Relaxed structures: Co7B3

In Co7B3, one Co atom in 28 (site 1 of 3) was replaced by Mn or Fe. All runs used one cell of 40 atoms, in which the atoms and the lattice relaxed.

Co7B3 (P63mc), spin-polarized, relaxed in r2SCAN:
{"group": "P6_3mc", "cell": {"a": 6.963, "c": 4.284}, "sites": [["B", "6c", 0.1882, 0.3764, 0.2644], ["Co", "2b", "1/3", "2/3", 0.4949], ["Co", "6c", 0.0806, 0.5403, 0.986], ["Co", "6c", 0.1235, 0.247, 0.7027]]}

Co7B3 (P63mc), spin-polarized, relaxed in PBEsol:
{"group": "P6_3mc", "cell": {"a": 6.875, "c": 4.275}, "sites": [["B", "6c", 0.189, 0.378, 0.7674], ["Co", "2b", "1/3", "2/3", 0.9992], ["Co", "6c", 0.0839, 0.542, 0.4868], ["Co", "6c", 0.1231, 0.2462, 0.1975]]}

Co7B3 (P63mc), spin-polarized, relaxed in HSE06 (doubtful: the cells may be in different spin or electronic states, so their differences needn't come from the stated change):
{"group": "P6_3mc", "cell": {"a": 7.062, "c": 4.31}, "sites": [["B", "6c", 0.1868, 0.3737, 0.7675], ["Co", "2b", "1/3", "2/3", 0.9814], ["Co", "6c", 0.0777, 0.5389, 0.4879], ["Co", "6c", 0.1224, 0.2448, 0.2022]]}

Mn substituting for Co (site 1 of 3) in Co7B3 (P63mc), 1 in 28, spin-polarized, relaxed in r2SCAN:
{"group": "P3m1", "cell": {"a": 6.972, "c": 8.585}, "sites": [["B", "3d", 0.1864, 0.3728, 0.1226], ["B", "3d", 0.1888, 0.3776, 0.6179], ["B", "3d", 0.3765, 0.1882, 0.3687], ["B", "3d", 0.3771, 0.1885, 0.8656], ["Co", "1b", "1/3", "2/3", 0.5027], ["Co", "1c", "2/3", "1/3", 0.2553], ["Co", "1c", "2/3", "1/3", 0.7506], ["Co", "3d", 0.0784, 0.5392, 0.7564], ["Co", "3d", 0.0802, 0.5401, 0.2565], ["Co", "3d", 0.123, 0.2459, 0.9007], ["Co", "3d", 0.1236, 0.2471, 0.3981], ["Co", "3d", 0.2462, 0.1231, 0.6474], ["Co", "3d", 0.2472, 0.1236, 0.1497], ["Co", "3d", 0.5402, 0.0804, 0.5057], ["Co", "3d", 0.5435, 0.0869, 0.007], ["Mn", "1b", "1/3", "2/3", 0.994]]}

Mn substituting for Co (site 1 of 3) in Co7B3 (P63mc), 1 in 28, spin-polarized, relaxed in PBEsol:
{"group": "P3m1", "cell": {"a": 6.884, "c": 8.548}, "sites": [["B", "3d", 0.1878, 0.3757, 0.1199], ["B", "3d", 0.1892, 0.3783, 0.6162], ["B", "3d", 0.3778, 0.1889, 0.8665], ["B", "3d", 0.3785, 0.1893, 0.3673], ["Co", "1b", "1/3", "2/3", 0.5003], ["Co", "1c", "2/3", "1/3", 0.2501], ["Co", "1c", "2/3", "1/3", 0.7509], ["Co", "3d", 0.0816, 0.5408, 0.2555], ["Co", "3d", 0.0834, 0.5417, 0.756], ["Co", "3d", 0.1235, 0.247, 0.4002], ["Co", "3d", 0.1238, 0.2476, 0.9021], ["Co", "3d", 0.2459, 0.1229, 0.6512], ["Co", "3d", 0.2474, 0.1237, 0.1518], ["Co", "3d", 0.5413, 0.0827, 0.0053], ["Co", "3d", 0.5417, 0.0834, 0.5062], ["Mn", "1b", "1/3", "2/3", 0.9953]]}

Fe substituting for Co (site 1 of 3) in Co7B3 (P63mc), 1 in 28, spin-polarized, relaxed in r2SCAN:
{"group": "P3m1", "cell": {"a": 6.965, "c": 8.574}, "sites": [["B", "3d", 0.1878, 0.3756, 0.1195], ["B", "3d", 0.1884, 0.3768, 0.6175], ["B", "3d", 0.3768, 0.1884, 0.3678], ["B", "3d", 0.377, 0.1885, 0.8675], ["Co", "1b", "1/3", "2/3", 0.5025], ["Co", "1c", "2/3", "1/3", 0.2537], ["Co", "1c", "2/3", "1/3", 0.7525], ["Co", "3d", 0.0801, 0.5401, 0.7571], ["Co", "3d", 0.0803, 0.5402, 0.2569], ["Co", "3d", 0.1231, 0.2461, 0.8991], ["Co", "3d", 0.1233, 0.2466, 0.3986], ["Co", "3d", 0.2464, 0.1232, 0.1491], ["Co", "3d", 0.2465, 0.1233, 0.6487], ["Co", "3d", 0.5402, 0.0803, 0.5067], ["Co", "3d", 0.5413, 0.0826, 0.0068], ["Fe", "1b", "1/3", "2/3", 0.997]]}

Fe substituting for Co (site 1 of 3) in Co7B3 (P63mc), 1 in 28, spin-polarized, relaxed in PBEsol:
{"group": "P3m1", "cell": {"a": 6.88, "c": 8.548}, "sites": [["B", "3d", 0.1884, 0.3768, 0.118], ["B", "3d", 0.1891, 0.3781, 0.6161], ["B", "3d", 0.3781, 0.1891, 0.8664], ["B", "3d", 0.3784, 0.1892, 0.3669], ["Co", "1b", "1/3", "2/3", 0.5004], ["Co", "1c", "2/3", "1/3", 0.2502], ["Co", "1c", "2/3", "1/3", 0.7508], ["Co", "3d", 0.0829, 0.5414, 0.256], ["Co", "3d", 0.0837, 0.5419, 0.7566], ["Co", "3d", 0.1231, 0.2462, 0.9015], ["Co", "3d", 0.1232, 0.2463, 0.4007], ["Co", "3d", 0.246, 0.123, 0.6513], ["Co", "3d", 0.2465, 0.1233, 0.1516], ["Co", "3d", 0.5415, 0.083, 0.0062], ["Co", "3d", 0.5416, 0.0832, 0.5065], ["Fe", "1b", "1/3", "2/3", 0.997]]}

Fe substituting for Co (site 1 of 3) in Co7B3 (P63mc), 1 in 28, spin-polarized, relaxed in HSE06 (doubtful: the cells may be in different spin or electronic states, so their differences needn't come from the stated change):
{"group": "P3m1", "cell": {"a": 7.053, "c": 8.667}, "sites": [["B", "3d", 0.1863, 0.3726, 0.1143], ["B", "3d", 0.1886, 0.3772, 0.616], ["B", "3d", 0.3742, 0.1871, 0.3668], ["B", "3d", 0.3767, 0.1883, 0.8646], ["Co", "1b", "1/3", "2/3", 0.5069], ["Co", "1c", "2/3", "1/3", 0.2592], ["Co", "1c", "2/3", "1/3", 0.7546], ["Co", "3d", 0.0744, 0.5372, 0.7581], ["Co", "3d", 0.081, 0.5405, 0.2596], ["Co", "3d", 0.1215, 0.2431, 0.8976], ["Co", "3d", 0.1221, 0.2442, 0.4006], ["Co", "3d", 0.2425, 0.1212, 0.6461], ["Co", "3d", 0.2457, 0.1229, 0.1496], ["Co", "3d", 0.5387, 0.0775, 0.5079], ["Co", "3d", 0.5415, 0.0829, 0.0109], ["Fe", "1b", "1/3", "2/3", 0.9945]]}
